Relaxed structures: In2Se3-oct on PbFI

In the stack, the two sheets are strained by up to about 3% to share a cell.

The stack (F24I24In30Pb24Se45), relaxed in r2SCAN+rVV10:
147
Lattice="11.952 0 0 -5.976 17.5846 0 0 0 30.478" pbc="T T F"
I 4.482 1.465 7.007
I 10.458 1.465 7.007
I 1.494 4.395 7.006
I 7.47 4.395 7.006
I -1.494 7.326 7.006
I 4.482 7.326 7.006
I 1.494 10.259 7.006
I 7.47 10.259 7.006
I -1.494 13.19 7.006
I 4.482 13.19 7.006
I -4.482 16.119 7.007
I 1.494 16.119 7.007
Pb 1.494 1.468 8.619
Pb 7.47 1.467 8.619
Pb -1.494 4.397 8.622
Pb 4.482 4.4 8.619
Pb 1.494 7.328 8.621
Pb 7.47 7.328 8.622
Pb -1.494 10.256 8.622
Pb 4.482 10.255 8.619
Pb -4.482 13.187 8.62
Pb 1.494 13.186 8.619
Pb -1.494 16.121 8.619
Pb 4.482 16.118 8.618
F 0 0 10.062
F 2.987 -0.001 10.063
F 5.976 -0.001 10.062
F 8.965 0.001 10.063
F 0.002 2.927 10.062
F 2.99 2.928 10.064
F 5.974 2.93 10.064
F 8.962 2.928 10.062
F 0.003 5.863 10.059
F 2.989 5.86 10.06
F 5.974 5.858 10.059
F 8.963 5.863 10.059
F 0.003 8.79 10.054
F 2.989 8.794 10.055
F 5.974 8.795 10.055
F 8.962 8.791 10.053
F -2.989 11.725 10.061
F 0.001 11.726 10.061
F 2.99 11.724 10.062
F 5.973 11.723 10.062
F -2.988 14.654 10.065
F 0.001 14.654 10.066
F 2.987 14.657 10.065
F 5.976 14.657 10.066
Pb 4.481 1.469 11.52
Pb 10.459 1.462 11.515
Pb 1.5 4.397 11.517
Pb 7.464 4.395 11.514
Pb -1.492 7.326 11.507
Pb 4.48 7.327 11.52
Pb 1.5 10.258 11.516
Pb 7.464 10.259 11.513
Pb -1.493 13.192 11.513
Pb 4.481 13.186 11.521
Pb -4.483 16.12 11.517
Pb 1.495 16.118 11.518
I 1.501 1.47 13.123
I 7.463 1.479 13.116
I -1.489 4.418 13.078
I 4.478 4.398 13.124
I 1.514 7.329 13.099
I 7.449 7.33 13.081
I -1.488 10.242 13.068
I 4.477 10.255 13.121
I 1.505 13.181 13.117
I 7.459 13.173 13.108
I -1.493 16.102 13.122
I 4.481 16.132 13.127
Se 0.306 0.169 16.724
Se 4.294 0.19 16.723
Se 8.283 0.166 16.728
Se 2.296 3.699 16.712
Se 6.297 3.694 16.717
Se 10.267 3.679 16.749
Se 0.294 7.208 16.735
Se 4.296 7.212 16.705
Se 8.291 7.209 16.747
Se 2.294 10.722 16.709
Se 6.296 10.726 16.717
Se 4.294 14.231 16.716
Se -3.667 14.258 16.733
Se 0.303 14.252 16.728
Se -1.687 10.74 16.757
In 0.315 2.502 18.045
In 4.293 2.516 18.037
In 2.304 6.027 18.037
In 6.283 6.024 18.041
In 0.312 9.542 18.05
In 4.294 9.544 18.033
In 2.3 13.055 18.038
In 6.289 13.058 18.041
In -3.673 16.583 18.049
In 0.311 16.58 18.048
In 4.294 16.569 18.047
In 8.274 2.503 18.053
In -1.681 6.019 18.064
In 8.273 9.542 18.057
In -1.682 13.071 18.059
Se 2.304 1.339 19.728
Se 6.283 1.34 19.73
Se 10.271 1.337 19.733
Se 0.315 4.853 19.73
Se 4.294 4.852 19.725
Se 8.273 4.855 19.735
Se -1.68 8.371 19.737
Se 2.305 8.368 19.724
Se 6.281 8.369 19.728
Se -3.677 11.891 19.734
Se 0.316 11.887 19.733
Se 4.292 11.885 19.724
Se -1.681 15.408 19.733
Se 2.304 15.403 19.729
Se 6.284 15.405 19.728
In 2.302 1.351 22.24
In 6.286 1.352 22.242
In 10.27 1.353 22.241
In 0.31 4.87 22.24
In 4.295 4.872 22.241
In 8.278 4.873 22.243
In -1.682 8.388 22.243
In 2.3 8.388 22.237
In 6.287 8.388 22.24
In -3.675 11.907 22.242
In 0.313 11.906 22.243
In 4.293 11.902 22.238
In -1.681 15.419 22.241
In 2.301 15.42 22.24
In 6.285 15.417 22.239
Se 0.311 0.162 23.482
Se 4.294 0.162 23.484
Se 8.277 0.163 23.486
Se 2.304 3.679 23.482
Se 6.285 3.68 23.486
Se 10.27 3.681 23.486
Se 0.312 7.197 23.487
Se 4.293 7.199 23.483
Se 8.277 7.199 23.488
Se -1.682 10.717 23.486
Se 2.304 10.712 23.487
Se 6.285 10.715 23.486
Se -3.674 14.234 23.488
Se 0.31 14.232 23.489
Se 4.294 14.229 23.485
